Relaxed crystal structures

GaSi23 (Pm-3n), relaxed in r2SCAN:
{"group": "Pm-3n", "cell": {"a": 10.19}, "sites": [["Ga", "2a", 0, 0, 0], ["Si", "6c", 0.25, 0, 0.5], ["Si", "16i", 0.1833, 0.1833, 0.1833], ["Si", "24k", 0, 0.3081, 0.1171]]}

CsGa2Ta8Te8 (P4/m), relaxed in r2SCAN:
{"group": "P4/m", "cell": {"a": 10.561, "c": 4.838}, "sites": [["Cs", "1c", 0.5, 0.5, 0], ["Ga", "2g", 0, 0, 0.2505], ["Ta", "4j", 0.1063, 0.196, 0], ["Ta", "4k", 0.2151, 0.0623, 0.5], ["Te", "4j", 0.3607, 0.1083, 0], ["Te", "4k", 0.1825, 0.3315, 0.5]]}

KGaW6Te6 (P-6), relaxed in r2SCAN:
{"group": "P-6", "cell": {"a": 9.669, "c": 4.559}, "sites": [["Ga", "1c", "1/3", "2/3", 0], ["K", "1f", "2/3", "1/3", 0.5], ["W", "3j", 0.0297, 0.1709, 0], ["W", "3k", 0.9702, 0.829, 0.5], ["Te", "3j", 0.368, 0.3092, 0], ["Te", "3k", 0.6272, 0.6965, 0.5]]}

InGaW6Te6 (P-6), relaxed in r2SCAN:
{"group": "P-6", "cell": {"a": 9.589, "c": 4.557}, "sites": [["Ga", "1c", "1/3", "2/3", 0], ["In", "1f", "2/3", "1/3", 0.5], ["W", "3j", 0.0295, 0.1722, 0], ["W", "3k", 0.9704, 0.8279, 0.5], ["Te", "3j", 0.3725, 0.3098, 0], ["Te", "3k", 0.6252, 0.6921, 0.5]]}

InGaW6Te6 (Pm), relaxed in r2SCAN:
{"group": "Pm", "cell": {"a": 9.63, "b": 4.554, "c": 9.691, "beta": 120.09}, "sites": [["Ga", "1a", 0.355, 0, 0.733], ["In", "1b", 0.6321, 0.5, 0.3469], ["W", "1a", -0.0096, 0, 0.1765], ["W", "1a", 0.7895, 0, 0.8643], ["W", "1a", 0.1035, 0, 0.9775], ["W", "1b", 0.9317, 0.5, 0.8358], ["W", "1b", 0.1325, 0.5, 0.1475], ["W", "1b", 0.8186, 0.5, 0.0351], ["Te", "1a", 0.3318, 0, 0.3121], ["Te", "1a", 0.6507, 0, 0.0693], ["Te", "1a", 0.8966, 0, 0.6369], ["Te", "1b", 0.5858, 0.5, 0.6977], ["Te", "1b", 0.267, 0.5, 0.9405], ["Te", "1b", 0.0251, 0.5, 0.3746]]}

GaTa2Te2 (C2/m), relaxed in r2SCAN:
{"group": "I2/m", "cell": {"a": 10.913, "b": 4.837, "c": 19.448, "beta": 89.96}, "sites": [["Ga", "4g", 0, 0.2502, 0], ["Ga", "4i", 0.5744, 0, 0.1839], ["Ta", "4i", 0.0869, 0, 0.1105], ["Ta", "4i", 0.196, 0, 0.9498], ["Ta", "4i", 0.7026, 0, 0.5418], ["Ta", "4i", 0.4197, 0, 0.612], ["Te", "4i", 0.3402, 0, 0.073], ["Te", "4i", 0.8689, 0, 0.1941], ["Te", "4i", 0.6461, 0, 0.686], ["Te", "4i", 0.8384, 0, 0.4152]]}

InGaTa4Te4 (C2/m), relaxed in r2SCAN:
{"group": "I2/m", "cell": {"a": 10.724, "b": 4.838, "c": 20.422, "beta": 89.03}, "sites": [["Ga", "4g", 0, 0.2502, 0], ["In", "4i", 0.5412, 0, 0.1926], ["Ta", "4i", 0.0949, 0, 0.1033], ["Ta", "4i", 0.1941, 0, 0.945], ["Ta", "4i", 0.7079, 0, 0.5341], ["Ta", "4i", 0.4297, 0, 0.6098], ["Te", "4i", 0.3484, 0, 0.0581], ["Te", "4i", 0.8788, 0, 0.19], ["Te", "4i", 0.6668, 0, 0.6734], ["Te", "4i", 0.834, 0, 0.4096]]}

InGaTa4Te4 (Pbam), relaxed in r2SCAN:
{"group": "Pbam", "cell": {"a": 11.277, "b": 19.884, "c": 4.834}, "sites": [["Ga", "4e", 0, 0, 0.251], ["In", "4g", 0.5657, 0.186, 0], ["Ta", "4g", 0.0769, 0.1094, 0], ["Ta", "4g", 0.1926, 0.9558, 0], ["Ta", "4h", 0.1922, 0.0467, 0.5], ["Ta", "4h", 0.9167, 0.1089, 0.5], ["Te", "4g", 0.3251, 0.0788, 0], ["Te", "4g", 0.8596, 0.186, 0], ["Te", "4h", 0.1304, 0.187, 0.5], ["Te", "4h", 0.3307, 0.9252, 0.5]]}

InGaTa4Te4 (P2/m), relaxed in r2SCAN:
{"group": "P2/m", "cell": {"a": 10.807, "b": 4.837, "c": 10.748, "beta": 85.29}, "sites": [["Ga", "2i", 0, 0.251, 0], ["In", "2m", 0.6554, 0, 0.5969], ["Ta", "2m", 0.0946, 0, 0.1882], ["Ta", "2m", 0.8027, 0, 0.1104], ["Ta", "2n", 0.2068, 0.5, 0.0576], ["Ta", "2n", 0.9273, 0.5, 0.2131], ["Te", "2m", 0.3498, 0, 0.0976], ["Te", "2m", 0.8769, 0, 0.3595], ["Te", "2n", 0.1604, 0.5, 0.3242], ["Te", "2n", 0.666, 0.5, 0.1872]]}
